Relaxed surfaces of Sr4Ag3As3I2 (R3m)

Miller indices refer to the conventional cell with roughly a = 4.5 Å, c = 58.5 Å. A slab's termination, or an adsorbate's site, needn't be the most stable one. Unless it was free, the lattice is the bulk crystal's, which may come from another functional.

A (0001) slab (3 Ag, 3 As, 2 I and 4 Sr atoms), relaxed in PBEsol:
12
Lattice="4.504 0 0 -2.252 3.9006 0 0 0 31.6137" pbc="T T F"
I 0 0 7.7
Sr 2.252 1.3 9.603
Ag 0 0 11.671
As 0 2.6 11.685
Sr 2.252 1.3 13.742
As 0 0 15.807
Ag 0 2.6 15.807
Sr 2.252 1.3 17.871
Ag 0 0 19.942
As 0 2.6 19.928
Sr 2.252 1.3 22.011
I 0 0 23.913
